Relaxed surfaces of Ag2PdO3 (R3c)

Miller indices refer to the conventional cell with roughly a = 5.5 Å, c = 37.4 Å. A slab's termination, or an adsorbate's site, needn't be the most stable one. Unless it was free, the lattice is the bulk crystal's, which may come from another functional.

A (11-20) slab (32 Ag, 48 O and 16 Pd atoms), relaxed in r2SCAN:
96
Lattice="9.4327 0 0 3.1442 12.4736 0 0 0 24.7484" pbc="T T F"
O 8.206 7.569 7.306
O 7.814 11.672 7.343
O 4.228 7.579 7.429
O 4.712 11.627 7.398
O 10.927 7.423 7.512
Ag 8.021 9.624 7.539
O 10.876 11.577 7.483
Ag 10.932 9.515 7.659
Ag 4.454 9.607 7.665
Ag 6.224 7.294 7.768
Pd 3.123 0.112 8.219
Pd 6.227 0.178 8.2
Ag 9.361 0.171 8.193
Pd 3.015 6.355 8.256
Pd 9.425 6.432 8.276
O 4.666 1.27 8.839
O 1.524 5.288 9.071
O 1.553 1.129 9.229
Ag 4.593 3.309 9.245
O 7.91 5.318 9.151
O 7.797 1.123 9.341
Ag 1.579 3.218 9.34
O 4.496 5.364 9.301
Ag 7.873 3.242 9.367
O 9.16 7.464 9.987
O 6.075 11.472 10.009
Ag 6.231 9.418 10.149
O 6.274 7.336 10.199
Ag 9.496 9.454 10.237
Ag 3.242 9.499 10.434
O 9.688 11.448 10.417
O 3.145 11.535 10.392
O 3.345 7.492 10.462
Ag 4.828 0.073 10.873
Pd 7.831 6.315 10.896
Ag 1.66 6.351 10.933
Pd 1.599 0.084 11.004
Pd 4.785 6.306 11.064
Pd 7.932 0.12 11.158
O 6.364 5.226 11.716
O 3.2 1.054 11.821
O 9.417 5.351 11.791
O 9.536 1.172 11.904
Ag 3.302 3.148 11.909
Ag 6.387 3.189 11.923
Ag 9.463 3.255 11.864
O 6.456 1.148 12.124
O 3.44 5.213 12.089
O 8.028 7.385 12.624
O 5.012 11.449 12.66
O 11.108 7.409 12.845
Ag 4.874 9.385 12.839
Ag 7.959 9.425 12.826
O 4.772 7.291 12.927
Ag 11.035 9.492 12.884
O 7.937 11.463 13.032
O 10.989 11.588 12.957
Pd 9.504 6.357 13.591
Pd 3.213 0.069 13.684
Pd 3.171 6.321 13.744
Ag 0.088 0.114 13.815
Pd 6.259 0.078 13.853
Ag 6.4 6.31 13.875
O 1.773 1.256 14.287
Ag 1.67 3.262 14.315
O 8.115 5.211 14.332
O 1.573 5.298 14.356
O 4.702 1.099 14.549
Ag 7.924 3.217 14.512
Ag 4.659 3.182 14.599
O 4.503 5.235 14.74
O 7.588 1.227 14.762
O 9.369 7.36 15.408
Ag 3.151 9.455 15.409
Ag 9.445 9.478 15.382
O 6.068 11.601 15.447
O 3.125 7.366 15.519
Ag 6.165 9.546 15.503
O 9.482 11.555 15.597
O 3.096 11.525 15.677
O 6.238 7.507 15.91
Pd 1.443 0.118 16.493
Pd 7.853 0.195 16.472
Pd 4.695 6.349 16.53
Pd 7.8 6.415 16.548
Ag 10.933 6.408 16.555
Ag 4.651 1.057 16.981
Ag 9.359 3.278 17.09
Ag 2.882 3.37 17.084
O 9.355 1.186 17.236
Ag 6.448 3.388 17.21
O 2.656 1.343 17.319
O 9.304 5.34 17.265
O 6.634 1.333 17.442
O 3.139 5.39 17.351
O 6.242 5.436 17.405

A (11-20) slab (32 Ag, 48 O and 16 Pd atoms), relaxed in r2SCAN:
96
Lattice="9.4327 0 0 3.1442 12.4736 0 0 0 24.7484" pbc="T T F"
O 8.215 7.57 7.296
O 4.241 7.586 7.438
O 4.722 11.636 7.378
O 7.81 11.672 7.352
O 10.938 7.422 7.508
Ag 8.021 9.623 7.538
O 10.853 11.574 7.481
Ag 4.46 9.617 7.642
Ag 10.93 9.514 7.668
Ag 6.236 7.3 7.763
Pd 3.114 0.108 8.221
Pd 6.217 0.171 8.22
Ag 9.35 0.172 8.182
Pd 3.023 6.358 8.261
Pd 9.432 6.422 8.262
O 4.665 1.228 8.935
O 1.524 5.269 9.041
O 7.916 5.314 9.147
O 1.548 1.123 9.232
Ag 1.577 3.208 9.326
Ag 4.602 3.292 9.267
O 4.509 5.354 9.297
O 7.779 1.121 9.351
Ag 7.864 3.239 9.366
O 9.17 7.461 9.976
O 6.052 11.463 10.013
Ag 6.227 9.416 10.147
O 6.28 7.337 10.192
Ag 9.491 9.454 10.231
O 3.361 7.494 10.422
Ag 3.235 9.503 10.42
O 3.139 11.54 10.391
O 9.673 11.448 10.451
Ag 4.815 0.066 10.909
Pd 7.841 6.321 10.889
Ag 1.668 6.353 10.912
Pd 1.592 0.088 11.008
Pd 4.789 6.31 11.054
Pd 7.93 0.125 11.167
O 6.37 5.242 11.733
O 3.188 1.066 11.831
O 9.424 5.356 11.785
O 9.536 1.18 11.903
Ag 3.289 3.158 11.914
Ag 6.393 3.2 11.936
Ag 9.471 3.261 11.855
O 6.475 1.163 12.142
O 3.434 5.222 12.078
O 8.047 7.4 12.606
O 5.006 11.459 12.671
O 11.108 7.417 12.846
Ag 4.861 9.394 12.834
Ag 7.965 9.437 12.813
O 4.76 7.302 12.917
Ag 11.043 9.498 12.893
O 7.942 11.478 13.015
O 10.996 11.593 12.964
Pd 9.502 6.362 13.582
Pd 3.217 0.073 13.694
Pd 3.164 6.324 13.74
Ag 0.096 0.116 13.837
Ag 6.387 6.302 13.839
Pd 6.269 0.084 13.859
O 1.789 1.257 14.326
Ag 1.663 3.266 14.329
O 8.101 5.211 14.298
O 1.567 5.303 14.357
Ag 7.919 3.218 14.518
O 4.708 1.1 14.557
Ag 4.655 3.179 14.602
O 4.48 5.226 14.735
O 7.598 1.224 14.772
O 9.351 7.358 15.397
Ag 3.149 9.445 15.422
Ag 9.436 9.476 15.382
O 3.12 7.36 15.517
Ag 6.174 9.529 15.482
O 6.081 11.591 15.451
O 9.488 11.551 15.601
O 3.096 11.506 15.707
O 6.237 7.465 15.813
Pd 1.451 0.121 16.488
Pd 7.86 0.185 16.486
Pd 4.686 6.345 16.527
Pd 7.789 6.407 16.528
Ag 10.922 6.409 16.567
Ag 4.664 1.063 16.985
Ag 9.358 3.277 17.08
Ag 2.888 3.38 17.107
O 9.366 1.185 17.241
Ag 6.449 3.387 17.21
O 2.669 1.349 17.31
O 9.281 5.338 17.267
O 3.15 5.399 17.371
O 6.238 5.435 17.396
O 6.643 1.333 17.453

A (11-26) slab (40 Ag, 60 O and 20 Pd atoms), relaxed in r2SCAN with the first 42 atoms held:
120
Lattice="9.4327 0 0 3.1442 13.6106 0 0 0 26.8322" pbc="T T F"
O 1.576 4.476 11.295
O 4.684 4.456 11.34
O 7.889 4.454 11.346
Ag 4.596 9.056 11.276
Ag 7.981 9.056 11.276
Ag 11.005 8.972 11.467
O 3.145 13.338 11.834
O 4.745 10.912 12.14
O 10.973 10.91 12.146
O 7.864 10.89 12.191
O 5.973 13.12 12.334
O 9.747 13.12 12.334
O 3.459 6.097 12.832
O 9.118 6.096 12.833
Ag 9.433 1.552 12.876
Ag 3.024 1.468 13.067
Ag 6.409 1.468 13.067
O 6.289 5.878 13.332
Pd 4.716 4.626 13.379
Pd 7.861 4.636 13.384
Pd 6.288 11.431 13.379
Pd 9.433 11.441 13.384
O 3.173 3.364 13.841
O 6.292 3.386 13.79
O 9.4 3.367 13.836
Ag 1.572 5.563 13.789
Ag 3.265 7.966 13.771
Ag 9.312 7.966 13.771
Ag 3.144 12.368 13.789
Ag 6.289 7.882 13.963
O 7.861 12.248 14.33
O 6.256 9.82 14.641
O 9.461 9.823 14.635
O 3.148 9.801 14.687
O 5.031 12.03 14.83
O 10.69 12.03 14.829
O 4.401 5.007 15.329
O 8.175 5.007 15.328
Ag 4.716 0.462 15.371
Ag 1.693 0.379 15.563
Ag 7.74 0.379 15.563
O 1.573 4.789 15.828
O 1.444 1.749 7.486
O 4.582 1.765 7.478
O 7.684 1.76 7.507
O 3.316 8.096 7.929
O 9.529 8.097 7.921
O 6.397 8.099 7.95
Ag 0.852 3.665 8.128
Ag 3.996 3.675 8.139
Ag 7.089 3.693 8.085
O 6.448 5.636 8.304
Ag 1.706 6.862 8.262
Pd 7.974 6.898 8.301
Pd 4.855 6.871 8.355
Ag 9.299 0.98 8.542
Pd 3.03 1.048 8.559
Pd 6.132 1.069 8.581
O 3.267 5.536 8.807
O 9.595 5.536 8.813
Ag 3.177 9.901 8.936
Ag 6.218 9.865 8.984
Ag 9.641 9.857 8.975
O 4.591 0.551 9.742
O 6.027 11.731 9.723
O 3.116 11.823 9.724
O 1.492 0.542 9.79
O 7.736 0.545 9.803
O 9.636 11.725 9.765
O 8.223 7.176 10.342
O 4.405 7.181 10.405
Ag 1.605 2.501 10.703
Ag 4.644 2.471 10.73
Ag 7.773 2.509 10.683
O 11.03 7.005 10.766
Ag 7.825 12.427 10.771
Pd 3.148 5.733 10.895
Pd 9.479 5.732 10.885
Pd 4.645 12.47 10.886
Pd 11.029 12.471 10.897
Ag 6.327 6.625 11.239
Pd 9.434 3.543 15.863
Pd 3.099 3.551 15.887
Pd 4.723 10.396 15.889
Pd 11.052 10.397 15.894
O 1.55 2.296 16.15
Ag 4.633 6.88 16.116
Ag 8.038 6.968 16.118
O 7.903 2.323 16.215
Ag 11.018 6.868 16.164
O 4.597 2.301 16.326
Ag 6.326 4.457 16.407
Ag 7.898 10.96 16.71
O 4.81 8.755 17.03
O 11.14 8.775 17.043
O 3.173 11.07 16.965
O 7.996 8.829 17.176
O 5.941 11.081 17.231
O 9.848 11.085 17.259
Ag 3.068 12.977 17.751
O 9.233 3.729 17.942
Ag 6.095 12.98 17.914
Ag 9.541 12.992 17.893
O 3.067 3.732 17.959
Pd 6.453 8.23 18.275
Pd 9.562 8.234 18.29
Ag 3.281 8.335 18.331
Pd 4.602 2.367 18.401
Pd 7.691 2.397 18.354
O 6.096 3.678 18.492
Ag 1.432 2.424 18.569
Ag 8.544 5.597 18.629
O 9.195 1.155 18.736
Ag 2.346 5.587 18.683
O 3.103 1.163 18.828
O 6.162 1.19 18.801
Ag 5.408 5.633 18.863
O 11.141 7.493 19.338
O 8.009 7.5 19.362
O 4.896 7.595 19.379

A (10-11) slab (24 Ag, 36 O and 12 Pd atoms), relaxed in r2SCAN with the first 27 atoms held:
72
Lattice="5.446 0 0 -2.723 12.5723 0 0 0 28.1553" pbc="T T F"
Ag -0.977 9.985 11.597
Pd 2.723 6.777 11.879
O 0.922 5.817 12.033
O -1.089 7.937 12.051
Ag 0.768 3.782 12.257
Ag 2.723 1.604 12.531
O 0.544 1.71 12.518
O 1.85 12.197 12.777
Ag 1.746 10.151 12.917
O 1.633 8.055 12.986
Pd 0 6.984 13.438
O 3.651 6.006 13.532
Ag 3.7 3.994 13.936
Pd 0 0.786 14.219
O 3.812 1.946 14.39
O -0.922 12.398 14.372
Ag -0.768 10.363 14.596
Ag 2.723 8.185 14.871
O -0.544 8.291 14.857
O 0.873 6.206 15.117
O 1.09 2.063 15.325
Ag 0.977 4.16 15.257
Pd 2.723 0.993 15.777
O 4.518 0.015 15.872
Ag 1.746 10.575 16.276
Pd 0 7.367 16.559
O 1.634 8.527 16.73
O 1.616 7.004 7.325
O 3.723 5.004 7.603
Pd -0.001 6.016 7.557
Ag 2.692 12.485 7.84
O 3.589 0.934 7.908
Ag 3.666 2.972 7.908
O -1.275 7.496 8.106
O -0.939 11.523 8.269
Ag -1.043 9.519 8.503
Pd 2.728 6.297 8.756
O 1.123 5.167 9.006
Ag 1.083 3.2 9.358
Pd 2.719 0.151 9.543
O 0.982 1.186 9.537
O 1.746 11.702 9.812
Ag 1.848 9.664 10.01
Ag -0.087 7.346 10.112
O 2.101 7.617 10.161
O 3.652 5.629 10.506
O 3.802 1.446 10.664
Ag 3.739 3.572 10.695
Pd -0.012 0.379 11.099
O -0.952 12.003 11.209
O 3.674 6.403 16.634
Ag 3.564 4.332 16.847
O 3.31 2.245 17.231
Ag 0.055 2.057 17.312
O 1.776 0.16 17.351
Ag -1.029 10.651 17.423
O -1.037 8.582 17.815
O 0.973 6.446 18.097
Pd 2.732 7.475 18.102
Ag 1.043 4.434 18.474
Pd 2.678 1.184 18.882
O 1.484 12.49 19.018
Ag 1.608 10.487 19.235
O 1.27 2.54 19.302
O 3.696 6.472 19.541
O 1.938 8.536 19.624
Ag 3.765 4.388 19.669
Ag -0.009 7.674 19.856
Pd -0.018 1.163 20.017
O 3.812 2.3 20.087
Ag -1.085 10.472 20.148
O 1.644 0.109 20.214

A (11-23) slab (32 Ag, 48 O and 16 Pd atoms), relaxed in r2SCAN with the first 32 atoms held:
96
Lattice="9.4327 0 0 -1.5721 12.7673 0 0 0 26.0097" pbc="T T F"
Pd 1.572 11.605 11.459
Pd 4.716 11.616 11.461
Ag 7.861 12.605 11.677
O 4.401 6.267 11.966
O 8.175 6.267 11.965
O 3.145 12.593 12.232
O 1.573 6.151 12.498
Ag 4.596 8.284 12.521
Ag 7.981 8.284 12.521
Ag 1.572 8.239 12.725
Pd 0 4.931 12.789
Pd 3.144 4.942 12.791
O 0.315 12.476 12.765
O 5.973 12.476 12.764
Ag 4.716 1.818 12.896
Ag 6.288 5.931 13.007
O 1.54 10.272 13.011
O 4.745 10.274 13.005
Ag 1.693 1.774 13.1
Ag 7.74 1.774 13.1
O 7.864 10.262 13.06
O 1.576 3.796 13.435
O 4.684 3.786 13.483
O 7.889 3.784 13.489
Pd 0 11.035 14.122
Pd 6.288 11.025 14.119
Ag 3.144 12.024 14.337
O -0.315 5.686 14.626
O 3.459 5.686 14.626
O 7.861 12.012 14.892
O 6.289 5.57 15.159
Ag -0.121 7.703 15.181
Ag 7.987 8.873 8.167
O 7.863 11.012 8.169
O 0.007 0.816 8.563
Ag 3.166 12.632 8.85
Pd -0.297 12.09 9.196
Pd 6.591 12.099 9.19
O -0.137 6.66 9.326
O 6.292 6.636 9.418
O 3.208 6.674 9.392
Ag -0.008 2.373 9.942
O 2.867 0.259 10.028
O 6.589 0.281 10.047
Ag 1.544 5.534 9.972
Ag 3.154 8.676 10.03
Pd 4.713 5.531 10.052
Pd 7.82 5.524 10.072
Ag 6.081 8.582 10.074
Ag 0.269 8.528 10.168
O 0.341 10.567 10.339
O 5.963 10.588 10.332
O 3.144 10.757 10.434
Ag 2.989 2.284 10.517
Ag 6.427 2.318 10.479
O 6.268 4.354 10.55
O -0.021 4.316 10.789
O 3.115 4.348 10.806
Ag 3.242 7.719 15.089
Ag 6.295 7.672 15.298
Pd 4.75 4.35 15.417
Pd 7.824 4.349 15.442
O 1.256 11.908 15.391
O 5.023 11.864 15.401
Ag -0.013 1.191 15.524
Ag 6.393 1.131 15.629
Ag 3.032 1.215 15.611
O 0.019 9.699 15.634
O 3.127 9.711 15.558
O 6.267 9.689 15.633
Ag 1.565 5.139 15.675
O 6.28 3.133 15.866
O -0.097 3.173 16.047
O 3.235 3.213 16.048
Pd 1.612 10.418 16.714
Pd 4.665 10.399 16.723
O 4.683 4.928 17.415
O 7.899 4.868 17.416
Ag 7.853 11.085 17.477
Ag 4.537 7.01 17.552
O 3.142 11.309 17.611
Ag 1.691 7.037 17.672
O 0.384 11.323 17.938
Ag 4.684 0.566 17.998
Pd -0.003 3.655 18.029
O 1.553 4.959 17.957
O 4.543 8.946 17.957
O 1.697 8.989 17.96
O 5.89 11.29 17.956
Ag 7.7 0.54 18.144
Ag 1.728 0.562 18.12
Pd 3.113 3.69 18.051
Ag 6.295 3.759 18.193
O 1.565 2.542 18.598
O 4.65 2.545 18.6
O 7.901 2.511 18.619

A (11-23) slab (32 Ag, 48 O and 16 Pd atoms), relaxed in r2SCAN with the first 32 atoms held:
96
Lattice="9.4327 0 0 -1.5721 12.7673 0 0 0 26.0097" pbc="T T F"
Pd 1.572 11.605 11.459
Pd 4.716 11.616 11.461
Ag 7.861 12.605 11.677
O 4.401 6.267 11.966
O 8.175 6.267 11.965
O 3.145 12.593 12.232
O 1.573 6.151 12.498
Ag 4.596 8.284 12.521
Ag 7.981 8.284 12.521
Ag 1.572 8.239 12.725
Pd 0 4.931 12.789
Pd 3.144 4.942 12.791
O 0.315 12.476 12.765
O 5.973 12.476 12.764
Ag 4.716 1.818 12.896
Ag 6.288 5.931 13.007
O 1.54 10.272 13.011
O 4.745 10.274 13.005
Ag 1.693 1.774 13.1
Ag 7.74 1.774 13.1
O 7.864 10.262 13.06
O 1.576 3.796 13.435
O 4.684 3.786 13.483
O 7.889 3.784 13.489
Pd 0 11.035 14.122
Pd 6.288 11.025 14.119
Ag 3.144 12.024 14.337
O -0.315 5.686 14.626
O 3.459 5.686 14.626
O 7.861 12.012 14.892
O 6.289 5.57 15.159
Ag -0.121 7.703 15.181
Ag 8.096 8.742 8.243
O 7.868 10.895 8.199
O 0.015 0.76 8.556
Ag 4.735 0.279 9.073
O -0.274 6.714 9.234
Pd -0.304 12.032 9.189
Pd 6.615 12.046 9.192
O 6.23 6.62 9.429
O 3.22 6.707 9.388
Ag -0.018 2.369 9.912
Ag 1.497 5.594 9.929
O 2.798 0.264 10.038
Ag 3.169 8.707 10.02
O 6.664 0.288 10.055
Pd 4.675 5.529 10.073
Pd 7.769 5.529 10.064
Ag 6.064 8.576 10.064
Ag 0.331 8.488 10.253
O 0.331 10.554 10.379
O 5.978 10.576 10.365
O 3.146 10.782 10.421
Ag 2.948 2.304 10.518
Ag 6.45 2.338 10.474
O 6.236 4.362 10.641
O -0.061 4.326 10.766
O 3.094 4.357 10.816
Ag 3.239 7.72 15.09
Ag 6.292 7.672 15.294
Pd 4.748 4.348 15.415
Pd 7.823 4.349 15.442
O 1.253 11.914 15.39
O 5.026 11.867 15.399
Ag -0.013 1.189 15.529
Ag 6.392 1.132 15.621
Ag 3.04 1.218 15.612
O 0.02 9.699 15.635
O 3.127 9.715 15.559
O 6.265 9.689 15.633
Ag 1.566 5.131 15.678
O 6.279 3.132 15.864
O -0.1 3.172 16.05
O 3.232 3.217 16.029
Pd 1.612 10.422 16.715
Pd 4.663 10.4 16.723
O 4.684 4.923 17.414
O 7.892 4.865 17.418
Ag 7.851 11.087 17.469
Ag 4.543 7.007 17.552
O 3.141 11.313 17.612
Ag 1.683 7.036 17.67
O 0.38 11.323 17.935
Ag 4.689 0.572 17.998
Pd -0.005 3.655 18.031
O 1.548 4.96 17.962
O 4.533 8.946 17.955
O 1.71 8.989 17.958
O 5.891 11.288 17.954
Ag 7.69 0.542 18.137
Ag 1.732 0.567 18.118
Pd 3.11 3.691 18.061
Ag 6.291 3.752 18.192
O 1.561 2.546 18.613
O 4.65 2.546 18.615
O 7.897 2.513 18.627
